Relaxed structures from a DFT study of O at the Σ9 (114)[1-10] symmetric tilt grain boundary in fcc Rh

They can include metastable forms and reference structures, such as a clean host or a free molecule. Learned potentials proposed many of the starting structures, and made any amorphous part.

A slab (ORh216, net moment 3.4 μB), relaxed in r2SCAN with the first 32 atoms held:
217
Lattice="10.7498 0 0 5.3749 11.4019 0 0 0 37.09" pbc="T T F"
Rh 3.36 7.096 17.914
Rh 6.048 7.096 17.914
Rh 8.735 7.096 17.914
Rh 11.423 7.096 17.914
Rh 2.017 0.627 18.522
Rh 4.704 0.627 18.522
Rh 7.391 0.627 18.522
Rh 10.079 0.627 18.522
Rh 4.704 5.004 19.015
Rh 7.391 5.004 19.015
Rh 10.079 5.004 19.015
Rh 12.767 5.004 19.015
Rh 4.704 8.548 19.587
Rh 7.391 8.548 19.587
Rh 10.079 8.548 19.587
Rh 12.767 8.548 19.587
Rh 3.36 2.859 19.709
Rh 6.048 2.859 19.709
Rh 8.735 2.859 19.709
Rh 11.423 2.859 19.709
Rh 6.048 10.693 20.263
Rh 8.735 10.693 20.263
Rh 11.423 10.693 20.263
Rh 14.11 10.693 20.263
Rh 3.36 6.315 20.772
Rh 6.048 6.315 20.772
Rh 8.735 6.315 20.772
Rh 11.423 6.315 20.772
Rh 2.017 1.376 21.355
Rh 4.704 1.376 21.355
Rh 7.391 1.376 21.355
Rh 10.079 1.376 21.355
Rh 3.368 5.983 6.501
Rh 6.048 5.963 6.499
Rh 8.736 5.963 6.499
Rh 11.416 5.983 6.501
O 2.017 2.132 6.557
Rh 3.416 3.292 7.301
Rh 11.367 3.289 7.302
Rh 6.054 3.256 7.378
Rh 8.73 3.257 7.378
Rh 4.711 7.892 7.7
Rh 7.392 7.895 7.697
Rh 10.073 7.893 7.7
Rh 12.767 7.911 7.702
Rh 2.019 0.679 7.907
Rh 4.76 0.839 7.975
Rh 10.026 0.839 7.975
Rh 7.393 0.882 7.954
Rh 4.704 5.315 8.573
Rh 7.392 5.34 8.582
Rh 10.08 5.315 8.573
Rh 12.767 5.349 8.581
Rh 6.05 9.934 8.89
Rh 8.735 9.934 8.89
Rh 11.423 9.918 8.899
Rh 14.111 9.918 8.9
Rh 2.017 2.822 9.544
Rh 4.7 2.842 9.556
Rh 10.084 2.843 9.556
Rh 7.392 2.856 9.57
Rh 6.054 7.339 9.903
Rh 8.73 7.338 9.903
Rh 11.419 7.315 9.895
Rh 14.116 7.315 9.895
Rh 2.017 0.325 10.438
Rh 4.704 0.312 10.431
Rh 7.392 0.311 10.424
Rh 10.081 0.312 10.431
Rh 3.357 4.765 10.796
Rh 6.045 4.776 10.8
Rh 8.739 4.776 10.801
Rh 11.427 4.765 10.796
Rh 4.702 9.209 11.225
Rh 7.393 9.211 11.236
Rh 10.083 9.209 11.224
Rh 12.767 9.207 11.222
Rh 3.358 2.227 11.746
Rh 11.426 2.227 11.746
Rh 6.049 2.225 11.751
Rh 8.735 2.225 11.751
Rh 4.702 6.684 12.113
Rh 7.392 6.683 12.117
Rh 10.081 6.684 12.113
Rh 12.767 6.685 12.114
Rh 6.047 11.075 12.644
Rh 8.737 11.075 12.644
Rh 11.425 11.078 12.639
Rh 14.108 11.078 12.639
Rh 2.017 4.15 13.035
Rh 4.704 4.15 13.036
Rh 10.08 4.15 13.036
Rh 7.392 4.151 13.034
Rh 6.048 8.587 13.507
Rh 8.737 8.588 13.507
Rh 11.425 8.589 13.507
Rh 14.109 8.589 13.507
Rh 2.017 1.557 13.973
Rh 4.703 1.563 13.97
Rh 7.391 1.563 13.97
Rh 10.08 1.563 13.97
Rh 3.361 6.079 14.35
Rh 6.047 6.08 14.351
Rh 8.736 6.08 14.35
Rh 11.422 6.08 14.35
Rh 10.08 10.46 14.942
Rh 12.768 10.46 14.948
Rh 15.455 10.46 14.942
Rh 7.393 10.457 14.952
Rh 3.36 3.476 15.215
Rh 6.048 3.478 15.215
Rh 8.736 3.477 15.215
Rh 11.424 3.476 15.214
Rh 4.703 7.988 15.785
Rh 7.391 7.985 15.784
Rh 10.079 7.988 15.784
Rh 12.766 7.986 15.784
Rh 0.672 0.944 16.233
Rh 3.361 0.944 16.233
Rh 6.048 0.944 16.231
Rh 8.735 0.944 16.231
Rh 4.703 5.369 16.478
Rh 7.391 5.367 16.478
Rh 10.079 5.369 16.478
Rh 12.766 5.369 16.478
Rh 2.017 2.935 17.413
Rh 4.704 2.935 17.413
Rh 7.392 2.934 17.413
Rh 10.079 2.935 17.413
Rh 6.047 9.837 17.384
Rh 8.735 9.836 17.384
Rh 11.422 9.839 17.38
Rh 14.11 9.838 17.38
Rh 2.016 4.139 21.918
Rh 4.703 4.139 21.918
Rh 7.391 4.139 21.918
Rh 10.078 4.139 21.918
Rh 6.048 8.629 21.876
Rh 8.735 8.629 21.876
Rh 11.423 8.629 21.876
Rh 14.11 8.629 21.876
Rh 6.047 11.062 22.809
Rh 8.735 11.061 22.809
Rh 11.422 11.062 22.809
Rh 14.109 11.062 22.809
Rh 4.704 6.648 23.067
Rh 7.391 6.648 23.067
Rh 10.079 6.648 23.067
Rh 12.766 6.648 23.067
Rh 3.36 2.279 23.474
Rh 6.048 2.279 23.474
Rh 8.735 2.279 23.474
Rh 11.422 2.279 23.474
Rh 4.704 9.169 24.077
Rh 7.391 9.169 24.077
Rh 10.079 9.169 24.077
Rh 12.766 9.17 24.077
Rh 3.361 4.753 24.35
Rh 6.048 4.753 24.35
Rh 8.736 4.753 24.35
Rh 11.423 4.753 24.35
Rh 2.016 0.363 24.935
Rh 4.704 0.363 24.935
Rh 7.391 0.363 24.935
Rh 10.079 0.363 24.935
Rh 6.048 7.27 25.341
Rh 8.735 7.27 25.341
Rh 11.422 7.27 25.341
Rh 14.11 7.27 25.341
Rh 2.016 2.875 25.753
Rh 4.704 2.875 25.753
Rh 7.391 2.875 25.753
Rh 10.079 2.875 25.753
Rh 6.048 9.843 26.273
Rh 8.735 9.843 26.273
Rh 11.422 9.843 26.273
Rh 14.11 9.843 26.273
Rh 4.704 5.375 26.63
Rh 7.391 5.375 26.63
Rh 10.078 5.375 26.63
Rh 12.766 5.375 26.63
Rh 0.673 0.959 27.149
Rh 3.36 0.959 27.149
Rh 6.048 0.959 27.149
Rh 8.735 0.959 27.149
Rh 4.703 7.888 27.569
Rh 7.39 7.888 27.569
Rh 10.078 7.888 27.569
Rh 12.765 7.888 27.569
Rh 3.36 3.464 27.985
Rh 6.047 3.464 27.985
Rh 8.735 3.464 27.985
Rh 11.422 3.464 27.985
Rh 7.392 10.46 28.475
Rh 10.079 10.46 28.475
Rh 12.767 10.46 28.475
Rh 15.454 10.46 28.475
Rh 3.36 6.038 28.926
Rh 6.048 6.038 28.926
Rh 8.735 6.038 28.926
Rh 11.422 6.038 28.926
Rh 2.017 1.624 29.428
Rh 4.705 1.624 29.428
Rh 7.392 1.624 29.428
Rh 10.079 1.623 29.428
Rh 6.048 8.568 29.725
Rh 8.736 8.568 29.725
Rh 11.423 8.568 29.725
Rh 14.11 8.568 29.725
Rh 2.017 4.142 30.103
Rh 4.704 4.142 30.103
Rh 7.391 4.142 30.103
Rh 10.079 4.142 30.103
Rh 6.048 11.108 30.59
Rh 8.735 11.108 30.59
Rh 11.423 11.108 30.59
Rh 14.11 11.108 30.59

A slab (ORh216, net moment 4.8 μB), relaxed in r2SCAN with the first 32 atoms held:
217
Lattice="10.7498 0 0 5.3749 11.4019 0 0 0 37.09" pbc="T T F"
Rh 3.36 7.096 17.914
Rh 6.048 7.096 17.914
Rh 8.735 7.096 17.914
Rh 11.423 7.096 17.914
Rh 2.017 0.627 18.522
Rh 4.704 0.627 18.522
Rh 7.391 0.627 18.522
Rh 10.079 0.627 18.522
Rh 4.704 5.004 19.015
Rh 7.391 5.004 19.015
Rh 10.079 5.004 19.015
Rh 12.767 5.004 19.015
Rh 4.704 8.548 19.587
Rh 7.391 8.548 19.587
Rh 10.079 8.548 19.587
Rh 12.767 8.548 19.587
Rh 3.36 2.859 19.709
Rh 6.048 2.859 19.709
Rh 8.735 2.859 19.709
Rh 11.423 2.859 19.709
Rh 6.048 10.693 20.263
Rh 8.735 10.693 20.263
Rh 11.423 10.693 20.263
Rh 14.11 10.693 20.263
Rh 3.36 6.315 20.772
Rh 6.048 6.315 20.772
Rh 8.735 6.315 20.772
Rh 11.423 6.315 20.772
Rh 2.017 1.376 21.355
Rh 4.704 1.376 21.355
Rh 7.391 1.376 21.355
Rh 10.079 1.376 21.355
Rh 3.372 5.933 6.484
Rh 6.049 5.943 6.495
Rh 8.726 5.932 6.484
Rh 11.423 5.908 6.488
Rh 3.346 3.281 7.374
Rh 6.049 3.345 7.374
Rh 8.751 3.28 7.374
Rh 11.423 3.252 7.384
O 11.423 11.148 7.359
Rh 10.067 7.837 7.685
Rh 12.779 7.837 7.684
Rh 4.709 7.887 7.695
Rh 7.387 7.887 7.695
Rh 4.613 0.972 7.848
Rh 7.483 0.97 7.849
Rh 2.019 0.901 7.955
Rh 10.078 0.9 7.955
Rh 4.705 5.349 8.594
Rh 7.393 5.349 8.594
Rh 10.078 5.325 8.588
Rh 12.769 5.325 8.588
Rh 11.424 9.819 8.867
Rh 6.049 9.935 8.876
Rh 8.716 9.882 8.925
Rh 14.132 9.882 8.925
Rh 2.018 2.856 9.579
Rh 4.701 2.861 9.565
Rh 7.396 2.861 9.565
Rh 10.079 2.857 9.579
Rh 6.049 7.326 9.902
Rh 8.736 7.315 9.905
Rh 11.424 7.313 9.899
Rh 14.112 7.315 9.905
Rh 2.019 0.306 10.412
Rh 4.704 0.317 10.391
Rh 7.393 0.318 10.392
Rh 10.078 0.306 10.412
Rh 3.366 4.773 10.815
Rh 6.049 4.798 10.821
Rh 8.731 4.773 10.815
Rh 11.424 4.765 10.817
Rh 4.706 9.21 11.227
Rh 7.393 9.21 11.227
Rh 10.082 9.213 11.21
Rh 12.767 9.213 11.211
Rh 3.365 2.221 11.75
Rh 6.048 2.225 11.734
Rh 8.732 2.221 11.75
Rh 11.424 2.219 11.754
Rh 4.703 6.694 12.127
Rh 7.394 6.693 12.127
Rh 10.081 6.688 12.119
Rh 12.766 6.689 12.119
Rh 6.048 11.083 12.63
Rh 8.74 11.08 12.629
Rh 11.424 11.085 12.621
Rh 14.107 11.08 12.629
Rh 2.019 4.147 13.04
Rh 4.707 4.148 13.042
Rh 7.391 4.148 13.042
Rh 10.078 4.147 13.041
Rh 6.049 8.594 13.504
Rh 8.735 8.59 13.509
Rh 11.424 8.596 13.499
Rh 14.113 8.59 13.509
Rh 2.018 1.559 13.973
Rh 4.706 1.56 13.971
Rh 7.39 1.56 13.971
Rh 10.079 1.558 13.973
Rh 3.359 6.08 14.353
Rh 6.048 6.081 14.355
Rh 8.737 6.08 14.353
Rh 11.423 6.084 14.351
Rh 7.395 10.462 14.935
Rh 10.084 10.462 14.938
Rh 12.764 10.462 14.939
Rh 15.453 10.462 14.935
Rh 3.361 3.475 15.218
Rh 6.048 3.476 15.218
Rh 8.736 3.475 15.218
Rh 11.423 3.477 15.217
Rh 4.704 7.991 15.786
Rh 7.391 7.991 15.786
Rh 10.079 7.99 15.781
Rh 12.766 7.989 15.781
Rh 0.673 0.942 16.231
Rh 3.362 0.943 16.232
Rh 6.048 0.946 16.233
Rh 8.735 0.943 16.233
Rh 4.703 5.368 16.48
Rh 7.392 5.368 16.479
Rh 10.079 5.368 16.479
Rh 12.766 5.368 16.479
Rh 2.017 2.934 17.415
Rh 4.704 2.935 17.415
Rh 7.392 2.935 17.415
Rh 10.079 2.934 17.415
Rh 6.048 9.841 17.38
Rh 8.736 9.838 17.38
Rh 11.422 9.837 17.381
Rh 14.109 9.838 17.38
Rh 2.016 4.139 21.918
Rh 4.703 4.139 21.918
Rh 7.391 4.139 21.918
Rh 10.078 4.139 21.917
Rh 6.048 8.629 21.876
Rh 8.735 8.629 21.876
Rh 11.423 8.629 21.876
Rh 14.11 8.629 21.876
Rh 6.047 11.062 22.809
Rh 8.735 11.062 22.809
Rh 11.422 11.062 22.809
Rh 14.109 11.062 22.809
Rh 4.704 6.648 23.067
Rh 7.391 6.648 23.067
Rh 10.079 6.648 23.067
Rh 12.766 6.648 23.067
Rh 3.36 2.279 23.474
Rh 6.047 2.279 23.474
Rh 8.735 2.279 23.474
Rh 11.422 2.279 23.474
Rh 4.704 9.169 24.077
Rh 7.391 9.169 24.077
Rh 10.079 9.169 24.077
Rh 12.766 9.169 24.077
Rh 3.361 4.753 24.351
Rh 6.048 4.753 24.351
Rh 8.735 4.753 24.351
Rh 11.423 4.753 24.351
Rh 2.016 0.363 24.935
Rh 4.704 0.363 24.935
Rh 7.391 0.363 24.935
Rh 10.079 0.363 24.935
Rh 6.048 7.27 25.341
Rh 8.735 7.27 25.341
Rh 11.422 7.27 25.341
Rh 14.11 7.27 25.341
Rh 2.016 2.875 25.753
Rh 4.704 2.875 25.753
Rh 7.391 2.875 25.753
Rh 10.079 2.875 25.753
Rh 6.047 9.843 26.273
Rh 8.735 9.843 26.273
Rh 11.422 9.843 26.273
Rh 14.11 9.843 26.273
Rh 4.704 5.375 26.631
Rh 7.391 5.375 26.631
Rh 10.078 5.375 26.63
Rh 12.766 5.375 26.63
Rh 0.673 0.959 27.149
Rh 3.36 0.959 27.149
Rh 6.048 0.959 27.149
Rh 8.735 0.959 27.149
Rh 4.703 7.888 27.57
Rh 7.39 7.888 27.57
Rh 10.078 7.888 27.57
Rh 12.765 7.888 27.57
Rh 3.36 3.464 27.985
Rh 6.047 3.464 27.985
Rh 8.735 3.464 27.985
Rh 11.422 3.464 27.985
Rh 7.392 10.46 28.475
Rh 10.079 10.46 28.475
Rh 12.767 10.46 28.475
Rh 15.454 10.46 28.475
Rh 3.36 6.038 28.926
Rh 6.048 6.038 28.926
Rh 8.735 6.038 28.926
Rh 11.423 6.038 28.926
Rh 2.017 1.624 29.428
Rh 4.705 1.623 29.428
Rh 7.392 1.624 29.428
Rh 10.079 1.624 29.428
Rh 6.048 8.568 29.726
Rh 8.736 8.568 29.726
Rh 11.423 8.568 29.726
Rh 14.11 8.568 29.726
Rh 2.017 4.142 30.103
Rh 4.704 4.142 30.103
Rh 7.391 4.142 30.103
Rh 10.079 4.142 30.103
Rh 6.048 11.108 30.591
Rh 8.735 11.108 30.591
Rh 11.423 11.108 30.591
Rh 14.11 11.108 30.591

A slab (ORh216, net moment 5.4 μB), relaxed in r2SCAN with the first 32 atoms held:
217
Lattice="10.7498 0 0 5.3749 11.4019 0 0 0 37.09" pbc="T T F"
Rh 3.36 7.096 17.914
Rh 6.048 7.096 17.914
Rh 8.735 7.096 17.914
Rh 11.423 7.096 17.914
Rh 2.017 0.627 18.522
Rh 4.704 0.627 18.522
Rh 7.391 0.627 18.522
Rh 10.079 0.627 18.522
Rh 4.704 5.004 19.015
Rh 7.391 5.004 19.015
Rh 10.079 5.004 19.015
Rh 12.767 5.004 19.015
Rh 4.704 8.548 19.587
Rh 7.391 8.548 19.587
Rh 10.079 8.548 19.587
Rh 12.767 8.548 19.587
Rh 3.36 2.859 19.709
Rh 6.048 2.859 19.709
Rh 8.735 2.859 19.709
Rh 11.423 2.859 19.709
Rh 6.048 10.693 20.263
Rh 8.735 10.693 20.263
Rh 11.423 10.693 20.263
Rh 14.11 10.693 20.263
Rh 3.36 6.315 20.772
Rh 6.048 6.315 20.772
Rh 8.735 6.315 20.772
Rh 11.423 6.315 20.772
Rh 2.017 1.376 21.355
Rh 4.704 1.376 21.355
Rh 7.391 1.376 21.355
Rh 10.079 1.376 21.355
Rh 3.361 5.946 6.498
Rh 6.048 5.946 6.498
Rh 8.736 5.946 6.498
Rh 11.423 5.946 6.498
Rh 3.36 3.238 7.383
Rh 6.048 3.238 7.383
Rh 8.735 3.238 7.383
Rh 11.422 3.238 7.383
Rh 4.704 7.884 7.695
Rh 7.391 7.884 7.695
Rh 10.079 7.884 7.695
Rh 12.766 7.884 7.695
Rh 2.015 0.884 7.955
Rh 4.702 0.885 7.955
Rh 7.39 0.884 7.955
Rh 10.077 0.884 7.955
Rh 4.705 5.325 8.581
Rh 7.392 5.325 8.581
Rh 10.079 5.325 8.581
Rh 12.767 5.325 8.581
Rh 6.048 9.922 8.885
Rh 8.736 9.922 8.885
Rh 11.423 9.922 8.885
Rh 14.111 9.922 8.885
Rh 2.017 2.854 9.572
Rh 4.705 2.854 9.572
Rh 7.392 2.854 9.572
Rh 10.08 2.854 9.572
Rh 6.048 7.318 9.897
Rh 8.736 7.318 9.897
Rh 11.423 7.318 9.897
Rh 14.111 7.318 9.897
Rh 2.017 0.31 10.415
Rh 4.705 0.31 10.415
Rh 7.392 0.31 10.415
Rh 10.08 0.31 10.415
Rh 3.361 4.776 10.81
Rh 6.048 4.776 10.81
Rh 8.736 4.776 10.81
Rh 11.423 4.776 10.81
Rh 4.705 9.211 11.216
Rh 7.393 9.211 11.216
Rh 10.08 9.211 11.216
Rh 12.767 9.211 11.216
Rh 3.361 2.222 11.752
Rh 6.048 2.222 11.752
Rh 8.736 2.222 11.752
Rh 11.423 2.222 11.752
Rh 4.704 6.69 12.118
Rh 7.392 6.69 12.118
Rh 10.079 6.691 12.118
Rh 12.767 6.69 12.118
Rh 6.048 11.08 12.632
Rh 8.736 11.08 12.632
Rh 11.423 11.08 12.632
Rh 14.11 11.08 12.632
Rh 2.017 4.149 13.04
Rh 4.705 4.149 13.04
Rh 7.392 4.149 13.04
Rh 10.08 4.149 13.04
Rh 6.048 8.592 13.503
Rh 8.736 8.592 13.502
Rh 11.423 8.592 13.502
Rh 14.111 8.592 13.502
Rh 2.017 1.558 13.975
Rh 4.704 1.558 13.975
Rh 7.392 1.558 13.975
Rh 10.079 1.558 13.975
Rh 3.36 6.081 14.351
Rh 6.048 6.081 14.351
Rh 8.735 6.081 14.351
Rh 11.422 6.081 14.351
Rh 7.392 10.46 14.944
Rh 10.08 10.46 14.944
Rh 12.767 10.46 14.944
Rh 15.455 10.46 14.943
Rh 3.361 3.476 15.217
Rh 6.048 3.476 15.217
Rh 8.736 3.476 15.217
Rh 11.423 3.476 15.217
Rh 4.704 7.988 15.782
Rh 7.391 7.988 15.782
Rh 10.079 7.988 15.782
Rh 12.766 7.988 15.782
Rh 0.673 0.943 16.233
Rh 3.36 0.943 16.233
Rh 6.048 0.943 16.234
Rh 8.736 0.943 16.233
Rh 4.704 5.369 16.478
Rh 7.392 5.368 16.478
Rh 10.079 5.369 16.478
Rh 12.766 5.369 16.478
Rh 2.017 2.934 17.415
Rh 4.704 2.935 17.415
Rh 7.392 2.935 17.415
Rh 10.079 2.935 17.415
Rh 6.047 9.837 17.38
Rh 8.735 9.837 17.381
Rh 11.422 9.837 17.38
Rh 14.11 9.837 17.382
Rh 2.015 4.139 21.917
Rh 4.703 4.134 21.921
Rh 7.391 4.135 21.922
Rh 10.078 4.138 21.918
Rh 6.047 8.628 21.873
Rh 8.734 8.629 21.876
Rh 11.423 8.629 21.877
Rh 14.111 8.629 21.876
Rh 6.047 11.061 22.807
Rh 8.74 11.061 22.807
Rh 11.422 11.066 22.819
Rh 14.105 11.062 22.806
Rh 4.705 6.644 23.067
Rh 7.39 6.644 23.067
Rh 10.078 6.646 23.067
Rh 12.767 6.647 23.067
Rh 3.36 2.277 23.479
Rh 6.048 2.277 23.479
Rh 8.736 2.277 23.479
Rh 11.422 2.279 23.477
Rh 4.706 9.172 24.073
Rh 7.389 9.172 24.073
Rh 10.077 9.165 24.076
Rh 12.768 9.165 24.076
Rh 6.048 4.745 24.348
Rh 3.364 4.754 24.354
Rh 8.733 4.754 24.353
Rh 11.423 4.75 24.354
Rh 2.02 0.362 24.926
Rh 4.7 0.359 24.936
Rh 7.395 0.358 24.936
Rh 10.075 0.363 24.926
Rh 6.048 7.259 25.344
Rh 8.727 7.274 25.334
Rh 11.422 7.274 25.339
Rh 14.118 7.273 25.333
Rh 2.032 2.873 25.76
Rh 4.704 2.87 25.766
Rh 7.391 2.87 25.766
Rh 10.063 2.874 25.76
Rh 6.047 9.82 26.263
Rh 8.731 9.842 26.276
Rh 11.422 9.849 26.272
Rh 14.114 9.842 26.275
Rh 4.702 5.371 26.638
Rh 7.393 5.371 26.638
Rh 10.073 5.388 26.627
Rh 12.772 5.388 26.627
Rh 0.672 0.868 27.108
Rh 6.048 0.963 27.142
Rh 3.35 0.951 27.161
Rh 8.745 0.95 27.161
Rh 4.709 7.879 27.569
Rh 7.384 7.879 27.569
Rh 10.069 7.901 27.563
Rh 12.774 7.902 27.563
Rh 6.048 3.449 28.006
Rh 3.373 3.459 28.015
Rh 8.722 3.459 28.015
Rh 11.422 3.627 27.954
Rh 7.391 10.447 28.504
Rh 15.454 10.446 28.503
Rh 10.075 10.455 28.47
Rh 12.771 10.454 28.47
O 11.422 1.866 28.831
Rh 3.358 6.042 28.931
Rh 6.048 6.022 28.932
Rh 8.736 6.042 28.933
Rh 11.423 6.081 28.914
Rh 4.75 1.576 29.453
Rh 7.346 1.575 29.454
Rh 8.734 8.538 29.735
Rh 14.112 8.538 29.735
Rh 6.048 8.551 29.741
Rh 11.423 8.563 29.725
Rh 2.271 1.698 29.901
Rh 9.824 1.7 29.903
Rh 4.706 4.146 30.123
Rh 7.39 4.146 30.124
Rh 2.03 4.209 30.161
Rh 10.066 4.211 30.162
Rh 6.046 11.031 30.645
Rh 8.808 10.995 30.649
Rh 11.422 11.02 30.632
Rh 14.038 10.996 30.648

A slab (ORh216, net moment 3.1 μB), relaxed in r2SCAN with the first 32 atoms held:
217
Lattice="10.7498 0 0 5.3749 11.4019 0 0 0 37.09" pbc="T T F"
Rh 3.36 7.096 17.914
Rh 6.048 7.096 17.914
Rh 8.735 7.096 17.914
Rh 11.423 7.096 17.914
Rh 2.017 0.627 18.522
Rh 4.704 0.627 18.522
Rh 7.391 0.627 18.522
Rh 10.079 0.627 18.522
Rh 4.704 5.004 19.015
Rh 7.391 5.004 19.015
Rh 10.079 5.004 19.015
Rh 12.767 5.004 19.015
Rh 4.704 8.548 19.587
Rh 7.391 8.548 19.587
Rh 10.079 8.548 19.587
Rh 12.767 8.548 19.587
Rh 3.36 2.859 19.709
Rh 6.048 2.859 19.709
Rh 8.735 2.859 19.709
Rh 11.423 2.859 19.709
Rh 6.048 10.693 20.263
Rh 8.735 10.693 20.263
Rh 11.423 10.693 20.263
Rh 14.11 10.693 20.263
Rh 3.36 6.315 20.772
Rh 6.048 6.315 20.772
Rh 8.735 6.315 20.772
Rh 11.423 6.315 20.772
Rh 2.017 1.376 21.355
Rh 4.704 1.376 21.355
Rh 7.391 1.376 21.355
Rh 10.079 1.376 21.355
O 12.765 7.064 5.845
Rh 3.434 5.863 6.429
Rh 11.349 5.863 6.429
Rh 6.047 5.931 6.5
Rh 8.738 5.933 6.501
Rh 6.046 3.241 7.381
Rh 8.737 3.242 7.381
Rh 3.364 3.261 7.375
Rh 11.42 3.261 7.375
Rh 12.766 7.965 7.641
Rh 4.745 7.892 7.71
Rh 7.391 7.868 7.689
Rh 10.037 7.892 7.71
Rh 2.016 0.857 7.957
Rh 4.699 0.895 7.951
Rh 7.392 0.887 7.953
Rh 10.084 0.895 7.951
Rh 4.697 5.335 8.595
Rh 7.392 5.323 8.591
Rh 10.087 5.335 8.595
Rh 12.767 5.308 8.611
Rh 6.055 9.926 8.896
Rh 8.729 9.926 8.896
Rh 11.421 9.92 8.878
Rh 14.113 9.92 8.879
Rh 2.017 2.84 9.561
Rh 4.704 2.856 9.57
Rh 7.392 2.855 9.57
Rh 10.08 2.856 9.57
Rh 6.045 7.312 9.905
Rh 8.739 7.312 9.905
Rh 11.434 7.32 9.873
Rh 14.1 7.32 9.873
Rh 2.017 0.309 10.416
Rh 4.709 0.307 10.412
Rh 7.392 0.311 10.415
Rh 10.075 0.307 10.412
Rh 3.363 4.775 10.813
Rh 6.054 4.769 10.822
Rh 8.729 4.769 10.822
Rh 11.421 4.775 10.813
Rh 4.703 9.212 11.214
Rh 7.392 9.208 11.223
Rh 10.082 9.212 11.214
Rh 12.767 9.207 11.216
Rh 3.36 2.225 11.75
Rh 11.424 2.225 11.75
Rh 6.048 2.22 11.75
Rh 8.736 2.22 11.75
Rh 4.702 6.694 12.12
Rh 7.392 6.692 12.12
Rh 10.081 6.694 12.12
Rh 12.766 6.693 12.115
Rh 6.047 11.082 12.632
Rh 8.736 11.082 12.632
Rh 11.424 11.079 12.633
Rh 14.109 11.079 12.633
Rh 4.701 4.148 13.04
Rh 7.392 4.148 13.041
Rh 10.083 4.148 13.04
Rh 2.017 4.15 13.041
Rh 6.047 8.592 13.502
Rh 8.737 8.592 13.502
Rh 11.423 8.591 13.503
Rh 14.11 8.592 13.503
Rh 2.017 1.557 13.974
Rh 4.704 1.558 13.973
Rh 7.392 1.557 13.975
Rh 10.079 1.558 13.973
Rh 3.359 6.081 14.351
Rh 6.045 6.08 14.351
Rh 8.737 6.08 14.351
Rh 11.423 6.08 14.351
Rh 7.392 10.46 14.943
Rh 10.079 10.461 14.943
Rh 12.767 10.46 14.944
Rh 15.454 10.461 14.943
Rh 3.361 3.476 15.217
Rh 6.049 3.476 15.218
Rh 8.734 3.476 15.218
Rh 11.423 3.476 15.217
Rh 4.704 7.989 15.783
Rh 7.391 7.989 15.783
Rh 10.079 7.989 15.782
Rh 12.766 7.988 15.783
Rh 0.672 0.944 16.233
Rh 3.361 0.944 16.233
Rh 6.048 0.944 16.233
Rh 8.735 0.944 16.233
Rh 4.703 5.368 16.478
Rh 7.391 5.37 16.475
Rh 10.079 5.368 16.479
Rh 12.766 5.367 16.48
Rh 2.017 2.934 17.415
Rh 4.704 2.935 17.416
Rh 7.392 2.935 17.416
Rh 10.08 2.935 17.416
Rh 6.047 9.838 17.381
Rh 8.735 9.837 17.383
Rh 11.422 9.837 17.381
Rh 14.11 9.837 17.381
Rh 2.016 4.138 21.916
Rh 4.703 4.139 21.918
Rh 7.391 4.139 21.917
Rh 10.078 4.139 21.918
Rh 6.048 8.629 21.876
Rh 8.735 8.629 21.876
Rh 11.423 8.629 21.876
Rh 14.11 8.629 21.876
Rh 6.047 11.061 22.809
Rh 8.735 11.061 22.809
Rh 11.422 11.062 22.809
Rh 14.109 11.062 22.809
Rh 4.704 6.648 23.067
Rh 7.391 6.648 23.067
Rh 10.079 6.648 23.067
Rh 12.766 6.648 23.067
Rh 3.36 2.279 23.474
Rh 6.047 2.279 23.474
Rh 8.735 2.279 23.473
Rh 11.422 2.279 23.474
Rh 4.704 9.17 24.077
Rh 7.391 9.17 24.077
Rh 10.079 9.169 24.077
Rh 12.766 9.17 24.077
Rh 3.361 4.753 24.351
Rh 6.048 4.753 24.35
Rh 8.735 4.753 24.35
Rh 11.423 4.753 24.351
Rh 2.016 0.363 24.935
Rh 4.704 0.363 24.935
Rh 7.391 0.363 24.935
Rh 10.079 0.363 24.935
Rh 6.048 7.27 25.341
Rh 8.735 7.27 25.341
Rh 11.422 7.27 25.341
Rh 14.11 7.27 25.341
Rh 2.016 2.875 25.753
Rh 4.704 2.875 25.753
Rh 7.391 2.875 25.753
Rh 10.079 2.875 25.753
Rh 6.047 9.843 26.273
Rh 8.735 9.843 26.273
Rh 11.422 9.843 26.273
Rh 14.11 9.843 26.273
Rh 4.704 5.375 26.63
Rh 7.391 5.375 26.63
Rh 10.078 5.375 26.63
Rh 12.766 5.375 26.63
Rh 0.673 0.959 27.149
Rh 3.36 0.959 27.149
Rh 6.048 0.959 27.149
Rh 8.735 0.959 27.149
Rh 4.703 7.888 27.569
Rh 7.39 7.888 27.569
Rh 10.078 7.888 27.569
Rh 12.765 7.888 27.569
Rh 3.36 3.464 27.985
Rh 6.047 3.464 27.985
Rh 8.735 3.464 27.985
Rh 11.422 3.464 27.985
Rh 7.392 10.46 28.475
Rh 10.079 10.46 28.475
Rh 12.767 10.46 28.475
Rh 15.454 10.46 28.475
Rh 3.36 6.038 28.926
Rh 6.048 6.038 28.926
Rh 8.735 6.038 28.926
Rh 11.423 6.038 28.926
Rh 2.017 1.624 29.428
Rh 4.705 1.624 29.428
Rh 7.392 1.624 29.428
Rh 10.079 1.624 29.428
Rh 6.048 8.568 29.725
Rh 8.736 8.568 29.725
Rh 11.423 8.568 29.725
Rh 14.11 8.568 29.725
Rh 2.017 4.142 30.103
Rh 4.704 4.142 30.103
Rh 7.391 4.142 30.103
Rh 10.079 4.142 30.103
Rh 6.048 11.108 30.59
Rh 8.735 11.108 30.59
Rh 11.423 11.108 30.59
Rh 14.11 11.108 30.59
